Relaxed structures from a DFT study of H at the Σ13 (510)[001] symmetric tilt grain boundary in bcc Mo

They can include metastable forms and reference structures, such as a clean host or a free molecule. Learned potentials proposed many of the starting structures, and made any amorphous part.

A slab (1 H and 126 Mo atoms), relaxed in r2SCAN with the first 18 atoms held:
127
Lattice="4.7262 8.0329 0 -4.7262 8.0329 0 0 0 38.15" pbc="T T F"
Mo -0.001 0.581 16.855
Mo -1.576 8.614 16.855
Mo 1.574 8.614 16.855
Mo -0.001 3.778 17.191
Mo -1.576 11.811 17.191
Mo 1.574 11.811 17.191
Mo -3.152 6.834 18.464
Mo -0.001 6.834 18.464
Mo 3.15 6.834 18.464
Mo -3.152 9.975 18.459
Mo -0.001 9.975 18.459
Mo 3.15 9.975 18.459
Mo -0.001 3.777 19.731
Mo -1.576 11.81 19.731
Mo 1.574 11.81 19.731
Mo -0.001 0.579 20.065
Mo -1.576 8.612 20.065
Mo 1.574 8.612 20.065
H -0.002 3.309 5.688
Mo -1.615 4.172 6.476
Mo 1.611 4.172 6.476
Mo -0.003 12.318 6.527
Mo -1.595 7.409 7.115
Mo 1.592 7.408 7.114
Mo -0.002 15.38 7.1
Mo -0.002 2.489 7.517
Mo -1.588 10.563 7.53
Mo 1.584 10.563 7.53
Mo -3.155 5.591 8.134
Mo -0.002 5.574 8.101
Mo 3.152 5.591 8.134
Mo -3.145 8.629 8.741
Mo -0.002 8.629 8.735
Mo 3.142 8.629 8.741
Mo -1.573 3.686 9.395
Mo 1.569 3.686 9.395
Mo -0.002 11.725 9.41
Mo -1.573 6.791 10.055
Mo 1.569 6.791 10.055
Mo -0.002 14.828 10.066
Mo -0.002 1.846 10.61
Mo -1.576 9.872 10.615
Mo 1.573 9.872 10.615
Mo -0.002 4.947 11.218
Mo -1.579 12.979 11.228
Mo 1.576 12.979 11.228
Mo -3.152 8.029 11.872
Mo -0.002 8.027 11.87
Mo 3.149 8.029 11.872
Mo -1.576 3.086 12.46
Mo 1.573 3.086 12.46
Mo -0.002 11.121 12.464
Mo -1.576 6.178 13.14
Mo 1.573 6.178 13.14
Mo -0.002 14.213 13.144
Mo -0.001 1.225 13.721
Mo -1.577 9.26 13.719
Mo 1.574 9.26 13.719
Mo -0.001 4.347 14.277
Mo -1.576 12.381 14.281
Mo 1.573 12.381 14.281
Mo -3.152 7.41 15.008
Mo -0.001 7.411 15.008
Mo 3.149 7.41 15.008
Mo -3.152 10.495 15.478
Mo -0.001 10.495 15.478
Mo 3.15 10.495 15.478
Mo -1.576 5.631 16.268
Mo 1.574 5.631 16.268
Mo -0.001 13.665 16.272
Mo -1.576 5.631 20.657
Mo 1.574 5.631 20.657
Mo -0.001 13.664 20.657
Mo -3.152 10.5 21.437
Mo -0.001 10.5 21.437
Mo 3.15 10.5 21.437
Mo -3.152 7.412 21.91
Mo -0.001 7.412 21.91
Mo 3.15 7.412 21.91
Mo -0.001 4.35 22.64
Mo -1.576 12.383 22.64
Mo 1.575 12.383 22.64
Mo -0.001 1.229 23.199
Mo -1.576 9.262 23.199
Mo 1.575 9.262 23.199
Mo -1.576 6.187 23.797
Mo 1.575 6.187 23.797
Mo -0.001 14.22 23.797
Mo -1.576 3.1 24.465
Mo 1.575 3.1 24.465
Mo -0.001 11.133 24.465
Mo -3.152 8.033 25.034
Mo -0.001 8.033 25.034
Mo 3.15 8.033 25.034
Mo -0.001 4.952 25.68
Mo -1.576 12.984 25.68
Mo 1.575 12.985 25.68
Mo -0.001 1.859 26.3
Mo -1.576 9.892 26.3
Mo 1.575 9.892 26.3
Mo -1.576 6.802 26.915
Mo 1.575 6.802 26.916
Mo -0.001 14.835 26.916
Mo -1.576 3.706 27.545
Mo 1.575 3.706 27.545
Mo -0.001 11.739 27.545
Mo -3.152 8.656 28.105
Mo -0.001 8.656 28.105
Mo 3.15 8.656 28.105
Mo -3.152 5.551 28.746
Mo -0.001 5.551 28.746
Mo 3.15 5.551 28.746
Mo -0.001 2.461 29.432
Mo -1.576 10.494 29.432
Mo 1.575 10.494 29.432
Mo -1.576 7.439 30.032
Mo 1.575 7.439 30.032
Mo -0.001 15.472 30.033
Mo -1.576 4.395 30.626
Mo 1.575 4.395 30.626
Mo -0.001 12.428 30.626
Mo -3.15 9.254 31.053
Mo -0.001 9.251 31.053
Mo 3.149 9.255 31.053
Mo -0.001 6.09 31.65
Mo -3.151 6.089 31.65
Mo 3.15 6.089 31.65

A slab (1 H and 126 Mo atoms), relaxed in r2SCAN with the first 18 atoms held:
127
Lattice="4.7262 8.0329 0 -4.7262 8.0329 0 0 0 38.15" pbc="T T F"
Mo -0.001 0.581 16.855
Mo -1.576 8.614 16.855
Mo 1.574 8.614 16.855
Mo -0.001 3.778 17.191
Mo -1.576 11.811 17.191
Mo 1.574 11.811 17.191
Mo -3.152 6.834 18.464
Mo -0.001 6.834 18.464
Mo 3.15 6.834 18.464
Mo -3.152 9.975 18.459
Mo -0.001 9.975 18.459
Mo 3.15 9.975 18.459
Mo -0.001 3.777 19.731
Mo -1.576 11.81 19.731
Mo 1.574 11.81 19.731
Mo -0.001 0.579 20.065
Mo -1.576 8.612 20.065
Mo 1.574 8.612 20.065
H -0.002 7.491 5.798
Mo -1.592 4.226 6.507
Mo 1.588 4.226 6.507
Mo -0.002 12.241 6.513
Mo -1.433 7.382 7.041
Mo 1.43 7.381 7.041
Mo -0.002 15.485 7.121
Mo -0.002 2.524 7.523
Mo -1.58 10.555 7.527
Mo 1.577 10.555 7.526
Mo -3.152 5.569 8.111
Mo 3.149 5.569 8.112
Mo -0.002 5.545 8.15
Mo -3.166 8.633 8.735
Mo 3.162 8.633 8.735
Mo -0.002 8.635 8.757
Mo -1.59 3.681 9.41
Mo 1.587 3.681 9.41
Mo -0.002 11.721 9.411
Mo -1.583 6.795 10.034
Mo 1.58 6.795 10.034
Mo -0.002 14.826 10.047
Mo -0.002 1.841 10.617
Mo -1.581 9.873 10.621
Mo 1.578 9.873 10.621
Mo -0.002 4.944 11.231
Mo -1.574 12.982 11.224
Mo 1.571 12.982 11.224
Mo -3.154 8.028 11.87
Mo -0.002 8.025 11.871
Mo 3.151 8.028 11.87
Mo -1.577 3.088 12.465
Mo 1.574 3.088 12.465
Mo -0.002 11.12 12.462
Mo -1.578 6.18 13.133
Mo 1.575 6.18 13.133
Mo -0.001 14.214 13.139
Mo -0.001 1.227 13.715
Mo -1.576 9.258 13.721
Mo 1.574 9.258 13.721
Mo -0.001 4.35 14.283
Mo -1.577 12.382 14.28
Mo 1.575 12.382 14.28
Mo -3.152 7.412 15.008
Mo -0.001 7.411 15.007
Mo 3.149 7.412 15.008
Mo -3.152 10.495 15.478
Mo -0.001 10.495 15.477
Mo 3.149 10.495 15.478
Mo -1.576 5.632 16.267
Mo 1.574 5.632 16.267
Mo -0.001 13.664 16.268
Mo -1.576 5.631 20.657
Mo 1.574 5.631 20.657
Mo -0.001 13.664 20.657
Mo -3.152 10.5 21.437
Mo -0.001 10.5 21.437
Mo 3.15 10.5 21.437
Mo -3.152 7.412 21.91
Mo -0.001 7.412 21.91
Mo 3.15 7.412 21.91
Mo -0.001 4.35 22.641
Mo -1.576 12.383 22.641
Mo 1.575 12.383 22.641
Mo -0.001 1.229 23.199
Mo -1.576 9.262 23.199
Mo 1.575 9.262 23.199
Mo -1.576 6.186 23.797
Mo 1.575 6.186 23.797
Mo -0.001 14.219 23.797
Mo -1.576 3.1 24.465
Mo 1.575 3.1 24.465
Mo -0.001 11.133 24.465
Mo -3.151 8.032 25.034
Mo -0.001 8.032 25.034
Mo 3.15 8.032 25.034
Mo -0.001 4.951 25.68
Mo -1.576 12.984 25.68
Mo 1.575 12.984 25.68
Mo -0.001 1.859 26.301
Mo -1.576 9.891 26.301
Mo 1.575 9.891 26.301
Mo -1.576 6.801 26.916
Mo 1.575 6.801 26.916
Mo -0.001 14.834 26.916
Mo -1.576 3.705 27.546
Mo 1.575 3.705 27.546
Mo 0 11.738 27.546
Mo -3.151 8.655 28.105
Mo 0 8.655 28.105
Mo 3.15 8.655 28.105
Mo -3.151 5.55 28.746
Mo 0 5.55 28.746
Mo 3.15 5.55 28.746
Mo -0.001 2.46 29.432
Mo -1.576 10.493 29.432
Mo 1.575 10.493 29.432
Mo -1.576 7.438 30.032
Mo 1.575 7.438 30.032
Mo 0 15.47 30.033
Mo -1.576 4.394 30.626
Mo 1.575 4.394 30.626
Mo 0 12.427 30.627
Mo -0.001 9.249 31.054
Mo -3.15 9.252 31.053
Mo 3.149 9.254 31.053
Mo -3.151 6.088 31.65
Mo 0 6.089 31.65
Mo 3.15 6.087 31.651

A slab (1 H and 126 Mo atoms), relaxed in r2SCAN with the first 18 atoms held:
127
Lattice="4.7262 8.0329 0 -4.7262 8.0329 0 0 0 38.15" pbc="T T F"
Mo -0.001 0.581 16.855
Mo -1.576 8.614 16.855
Mo 1.574 8.614 16.855
Mo -0.001 3.778 17.191
Mo -1.576 11.811 17.191
Mo 1.574 11.811 17.191
Mo -3.152 6.834 18.464
Mo -0.001 6.834 18.464
Mo 3.15 6.834 18.464
Mo -3.152 9.975 18.459
Mo -0.001 9.975 18.459
Mo 3.15 9.975 18.459
Mo -0.001 3.777 19.731
Mo -1.576 11.81 19.731
Mo 1.574 11.81 19.731
Mo -0.001 0.579 20.065
Mo -1.576 8.612 20.065
Mo 1.574 8.612 20.065
H -0.001 1.038 6.173
Mo -1.577 4.211 6.512
Mo 1.582 4.21 6.512
Mo 0.003 12.354 6.522
Mo -1.561 7.409 7.114
Mo 1.565 7.411 7.113
Mo 0.002 15.449 7.068
Mo 0.003 2.447 7.399
Mo -1.571 10.566 7.547
Mo 1.576 10.566 7.546
Mo -3.13 5.578 8.129
Mo 0.002 5.557 8.12
Mo 3.134 5.578 8.128
Mo 0.002 8.628 8.736
Mo -3.131 8.628 8.751
Mo 3.135 8.628 8.752
Mo -1.574 3.679 9.406
Mo 1.578 3.679 9.406
Mo 0.002 11.721 9.404
Mo 0.001 14.822 10.039
Mo -1.57 6.784 10.056
Mo 1.573 6.784 10.056
Mo 0.001 1.838 10.588
Mo -1.568 9.869 10.623
Mo 1.571 9.869 10.623
Mo 0.001 4.937 11.223
Mo -1.574 12.976 11.229
Mo 1.577 12.975 11.229
Mo -3.151 8.023 11.869
Mo 0.001 8.023 11.873
Mo 3.153 8.023 11.87
Mo -1.574 3.081 12.462
Mo 1.576 3.081 12.462
Mo 0.001 11.117 12.463
Mo -1.575 6.175 13.139
Mo 1.576 6.175 13.139
Mo 0.001 14.21 13.138
Mo 0 1.225 13.713
Mo -1.577 9.255 13.72
Mo 1.578 9.256 13.72
Mo 0 4.346 14.283
Mo -1.575 12.379 14.279
Mo 1.576 12.379 14.279
Mo -3.152 7.409 15.007
Mo 0 7.409 15.008
Mo 3.152 7.409 15.007
Mo -3.152 10.493 15.478
Mo 0 10.493 15.479
Mo 3.151 10.493 15.478
Mo -1.576 5.631 16.268
Mo 1.575 5.631 16.268
Mo 0 13.664 16.269
Mo -1.575 5.63 20.657
Mo 1.576 5.63 20.657
Mo 0.001 13.663 20.658
Mo -3.149 10.499 21.437
Mo 0.001 10.5 21.437
Mo 3.152 10.499 21.437
Mo -3.149 7.412 21.91
Mo 0.001 7.412 21.91
Mo 3.152 7.412 21.91
Mo 0.003 4.349 22.64
Mo -1.573 12.383 22.641
Mo 1.578 12.383 22.641
Mo 0.003 1.228 23.199
Mo -1.573 9.261 23.199
Mo 1.578 9.261 23.199
Mo -1.572 6.186 23.797
Mo 1.579 6.186 23.797
Mo 0.004 14.219 23.797
Mo -1.571 3.099 24.465
Mo 1.58 3.099 24.465
Mo 0.004 11.132 24.465
Mo -3.146 8.031 25.034
Mo 0.005 8.031 25.034
Mo 3.155 8.031 25.034
Mo 0.005 4.95 25.68
Mo -1.57 12.983 25.68
Mo 1.581 12.983 25.68
Mo 0.006 1.858 26.301
Mo -1.57 9.89 26.301
Mo 1.581 9.89 26.301
Mo -1.569 6.8 26.916
Mo 1.582 6.8 26.916
Mo 0.006 14.833 26.916
Mo -1.569 3.704 27.545
Mo 1.582 3.704 27.545
Mo 0.007 11.737 27.545
Mo -3.144 8.653 28.105
Mo 0.007 8.653 28.105
Mo 3.158 8.653 28.105
Mo -3.143 5.548 28.746
Mo 0.008 5.548 28.746
Mo 3.158 5.548 28.746
Mo 0.008 2.458 29.432
Mo -1.568 10.492 29.432
Mo 1.583 10.492 29.432
Mo -1.567 7.436 30.033
Mo 1.583 7.436 30.032
Mo 0.008 15.469 30.032
Mo -1.566 4.392 30.626
Mo 1.584 4.392 30.626
Mo 0.009 12.425 30.626
Mo -3.142 9.25 31.053
Mo 0.009 9.251 31.053
Mo 3.159 9.25 31.053
Mo -3.141 6.087 31.65
Mo 0.01 6.087 31.65
Mo 3.16 6.087 31.65

A slab (1 H and 125 Mo atoms), relaxed in r2SCAN with the first 18 atoms held:
126
Lattice="4.7262 8.0329 0 -4.7262 8.0329 0 0 0 38.15" pbc="T T F"
Mo -0.001 0.581 16.855
Mo -1.576 8.614 16.855
Mo 1.574 8.614 16.855
Mo -0.001 3.778 17.191
Mo -1.576 11.811 17.191
Mo 1.574 11.811 17.191
Mo -3.152 6.834 18.464
Mo -0.001 6.834 18.464
Mo 3.15 6.834 18.464
Mo -3.152 9.975 18.459
Mo -0.001 9.975 18.459
Mo 3.15 9.975 18.459
Mo -0.001 3.777 19.731
Mo -1.576 11.81 19.731
Mo 1.574 11.81 19.731
Mo -0.001 0.579 20.065
Mo -1.576 8.612 20.065
Mo 1.574 8.612 20.065
Mo -1.577 4.217 6.505
Mo 1.574 4.218 6.505
Mo -0.001 12.251 6.505
Mo -1.576 7.395 7.107
Mo 1.574 7.394 7.107
Mo -0.002 15.428 7.107
Mo -0.001 2.526 7.526
Mo -1.577 10.559 7.527
Mo 1.574 10.559 7.526
Mo -3.152 5.577 8.118
Mo -0.001 5.577 8.118
Mo 3.15 5.577 8.118
Mo -3.152 8.632 8.733
Mo -0.001 8.632 8.733
Mo 3.15 8.632 8.733
Mo -1.577 3.689 9.406
Mo 1.574 3.689 9.406
Mo -0.001 11.722 9.406
Mo -1.577 6.793 10.053
Mo 1.574 6.793 10.054
Mo -0.001 14.826 10.054
Mo -0.001 1.838 10.615
Mo -1.577 9.871 10.615
Mo 1.574 9.871 10.615
Mo -0.001 4.946 11.225
Mo -1.577 12.979 11.225
Mo 1.574 12.979 11.225
Mo -3.152 8.027 11.87
Mo -0.001 8.027 11.87
Mo 3.15 8.027 11.87
Mo -1.577 3.086 12.464
Mo 1.574 3.086 12.463
Mo -0.001 11.119 12.463
Mo -1.577 6.179 13.139
Mo 1.574 6.179 13.14
Mo -0.001 14.212 13.14
Mo -0.001 1.227 13.718
Mo -1.577 9.259 13.718
Mo 1.574 9.26 13.718
Mo -0.001 4.348 14.279
Mo -1.577 12.381 14.279
Mo 1.574 12.382 14.279
Mo -3.152 7.411 15.007
Mo -0.001 7.411 15.007
Mo 3.15 7.411 15.007
Mo -3.152 10.495 15.478
Mo -0.001 10.495 15.478
Mo 3.15 10.495 15.479
Mo -1.577 5.631 16.268
Mo 1.574 5.631 16.268
Mo -0.001 13.664 16.268
Mo -1.575 5.63 20.652
Mo 1.575 5.629 20.657
Mo -0.001 13.662 20.657
Mo -3.151 10.495 21.438
Mo -0.001 10.495 21.439
Mo 3.15 10.495 21.439
Mo -3.151 7.409 21.914
Mo 0 7.409 21.916
Mo 3.15 7.407 21.907
Mo -0.002 4.345 22.639
Mo -1.577 12.379 22.643
Mo 1.574 12.378 22.638
Mo 0 1.222 23.201
Mo -1.576 9.254 23.192
Mo 1.574 9.256 23.203
Mo -1.577 6.178 23.788
Mo 1.574 6.178 23.799
Mo -0.002 14.211 23.798
Mo -1.574 3.092 24.464
Mo 1.577 3.089 24.459
Mo -0.001 11.122 24.461
Mo -3.153 8.023 25.043
Mo -0.003 8.023 25.046
Mo 3.147 8.021 25.029
Mo 0.001 4.942 25.68
Mo -1.576 12.979 25.695
Mo 1.575 12.975 25.678
Mo -0.006 1.847 26.303
Mo -1.577 9.885 26.288
Mo 1.574 9.876 26.31
Mo -1.572 6.792 26.902
Mo 1.584 6.786 26.921
Mo -0.011 14.82 26.913
Mo -1.576 3.693 27.535
Mo 1.581 3.696 27.528
Mo -0.003 11.731 27.528
Mo -3.153 8.644 28.116
Mo 3.148 8.621 28.102
Mo 0.003 8.655 28.115
Mo -3.157 5.538 28.739
Mo 0.013 5.532 28.758
Mo 3.149 5.547 28.814
Mo -0.006 2.458 29.424
Mo -1.569 10.501 29.441
Mo 1.579 10.488 29.43
Mo -1.616 7.448 29.999
Mo 1.554 7.42 30.04
Mo -0.017 15.473 30.023
Mo 0.101 12.41 30.525
Mo 1.523 4.34 30.579
Mo -1.553 4.409 30.595
Mo 3.142 9.227 31.04
Mo -3.149 9.211 31.059
Mo -0.086 9.218 31.059
Mo -3.113 6.152 31.622
Mo 0.032 6.055 31.664
H 1.318 4.898 32.395
